Relaxed structures: In0.4375Ga0.5625As/In0.4375Al0.4375Ga0.125As on In0.375Ga0.625As(001)

Each layer is strained to the substrate's lattice, and an alloy is one quasirandom cell.

Bulk In0.4375Al0.4375Ga0.125As, strained in its (001) plane (7 Al, 16 As, 2 Ga and 7 In atoms), relaxed in r2SCAN+rVV10:
32
Lattice="8.2222 0 0 0 8.2222 0 0 0 11.7422" pbc="T T T"
Al 0.035 4.144 0.677
Al 4.078 4.14 0.678
In 0.034 8.183 0.684
Al 4.073 8.185 0.69
As 6.169 4.11 1.97
As 6.067 0 2.11
As 2.056 4.224 2.089
As 2.152 8.115 2.226
In 2.07 2.107 3.641
In 6.154 2.108 3.641
Al 2.07 6.116 3.645
In 6.152 6.113 3.643
As 0.106 6.072 5.115
As 4.001 6.052 5.137
As 0.001 2.151 5.226
As 4.113 2.156 5.249
Ga 0.039 4.145 6.653
Al 4.086 4.139 6.651
In 0.036 8.191 6.657
In 4.075 8.185 6.658
As 6.159 4.225 7.991
As 2.076 4.12 8.101
As 6.167 8.12 8.19
As 2.055 0.006 8.298
Ga 2.07 2.11 9.576
In 6.144 2.114 9.565
Al 2.07 6.126 9.569
Al 6.151 6.118 9.56
As 8.221 6.052 10.896
As 0.101 2.159 11.011
As 4.109 6.15 10.983
As 4.001 2.063 11.096

A superlattice of the two layers (11 Al, 48 As, 16 Ga and 21 In atoms), relaxed in r2SCAN:
96
Lattice="8.2222 0 0 0 8.2222 0 0 0 35.2152" pbc="T T T"
Ga 4.107 4.142 0.792
In 8.209 4.149 0.77
Ga 4.108 8.183 0.812
In 8.211 8.18 0.772
As 2.148 4.196 2.234
As 6.059 4.127 2.273
As 2.134 8.132 2.262
As 6.076 8.206 2.301
In 2.094 2.068 3.735
Ga 6.108 2.072 3.668
Ga 2.104 6.148 3.691
Ga 6.116 6.151 3.682
As 8.215 6.084 4.999
As 8.092 2.148 5.108
As 4.116 6.164 5.13
As 4.229 2.05 5.238
Ga 4.142 4.142 6.55
Ga 8.172 4.153 6.525
Ga 4.153 8.183 6.559
In 8.18 8.192 6.554
As 2.055 4.111 7.857
As 2.163 0.004 7.953
As 6.148 4.217 7.982
As 6.057 8.12 8.077
In 2.125 2.084 9.51
In 6.112 2.081 9.515
In 2.113 6.142 9.505
Ga 6.111 6.145 9.508
As 8.115 6.16 10.883
As 0.007 2.059 11.003
As 4.222 6.147 11.088
As 4.12 2.065 11.209
Ga 4.156 4.142 12.538
In 8.177 4.148 12.53
Ga 4.158 8.182 12.532
In 8.18 8.181 12.515
As 2.161 4.225 13.931
As 2.151 8.106 13.935
As 6.075 0.003 14.079
As 6.058 4.106 14.077
In 2.109 2.059 15.384
Ga 2.117 6.161 15.412
Ga 6.11 6.162 15.446
Ga 6.101 2.06 15.478
As 0.011 6.087 16.723
As 8.153 2.134 16.828
As 4.104 6.179 16.897
As 4.166 2.038 17.001
Al 0.003 4.143 18.224
Al 4.108 4.138 18.286
In 0.008 8.187 18.289
Al 4.107 8.19 18.348
As 6.183 4.143 19.589
As 2.04 4.204 19.639
As 2.141 8.131 19.819
As 6.084 8.209 19.77
In 2.065 2.116 21.241
In 6.162 2.126 21.248
Al 2.065 6.106 21.211
In 6.16 6.111 21.294
As 3.981 6.046 22.735
As 0.129 6.068 22.722
As 0.005 2.155 22.834
As 4.111 2.16 22.848
Ga 0.047 4.146 24.257
Al 4.082 4.138 24.255
In 0.043 8.191 24.259
In 4.071 8.183 24.259
As 6.164 4.228 25.586
As 2.075 4.121 25.704
As 6.171 8.119 25.792
As 2.054 0.006 25.908
Ga 2.066 2.118 27.178
In 6.155 2.12 27.166
Al 2.066 6.12 27.172
Al 6.161 6.113 27.162
As 0.004 6.038 28.517
As 0.108 2.17 28.63
As 4.112 6.136 28.565
As 4.003 2.076 28.679
Al 4.08 4.14 30.021
In 0.047 8.183 30.028
Al 4.074 8.186 29.975
Al 0.045 4.143 30.067
As 6.151 4.099 31.336
As 6.046 0.012 31.391
As 2.09 4.228 31.48
As 2.192 8.106 31.536
In 6.104 6.153 32.943
In 2.121 2.068 32.985
In 6.093 2.07 32.983
Al 2.122 6.155 33.014
As 0.076 6.168 34.342
As 8.216 2.051 34.463
As 4.045 6.159 34.572
As 4.106 2.055 34.691
